Relaxed crystal structures

Hg2SnSiAs4 (I-4), relaxed in r2SCAN:
{"group": "I-4", "cell": {"a": 6.027, "c": 11.568}, "sites": [["Hg", "2a", 0, 0, 0], ["Hg", "2c", 0, 0.5, 0.25], ["Sn", "2b", 0, 0, 0.5], ["Si", "2d", 0, 0.5, 0.75], ["As", "8g", 0.2284, 0.2698, 0.6333]]}

Hg2SnGeP4 (I-4), relaxed in r2SCAN:
{"group": "I-4", "cell": {"a": 5.818, "c": 11.289}, "sites": [["Hg", "2a", 0, 0, 0], ["Hg", "2c", 0, 0.5, 0.25], ["Sn", "2b", 0, 0, 0.5], ["Ge", "2d", 0, 0.5, 0.75], ["P", "8g", 0.2317, 0.2649, 0.6309]]}

Hg2PbSiP4 (I-4), relaxed in r2SCAN:
{"group": "I-4", "cell": {"a": 5.816, "c": 11.331}, "sites": [["Hg", "2a", 0, 0, 0], ["Hg", "2c", 0, 0.5, 0.25], ["Pb", "2b", 0, 0, 0.5], ["Si", "2d", 0, 0.5, 0.75], ["P", "8g", 0.2322, 0.2788, 0.6372]]}

Hg2PbGeP4 (I-4), relaxed in r2SCAN:
{"group": "I-4", "cell": {"a": 5.857, "c": 11.496}, "sites": [["Hg", "2a", 0, 0, 0], ["Hg", "2c", 0, 0.5, 0.25], ["Pb", "2b", 0, 0, 0.5], ["Ge", "2d", 0, 0.5, 0.75], ["P", "8g", 0.2389, 0.2723, 0.6342]]}

Hg2GeSiAs4 (I-4), relaxed in r2SCAN:
{"group": "I-4", "cell": {"a": 5.942, "c": 11.212}, "sites": [["Hg", "2a", 0, 0, 0], ["Hg", "2c", 0, 0.5, 0.25], ["Ge", "2b", 0, 0, 0.5], ["Si", "2d", 0, 0.5, 0.75], ["As", "8g", 0.2167, 0.2559, 0.6278]]}
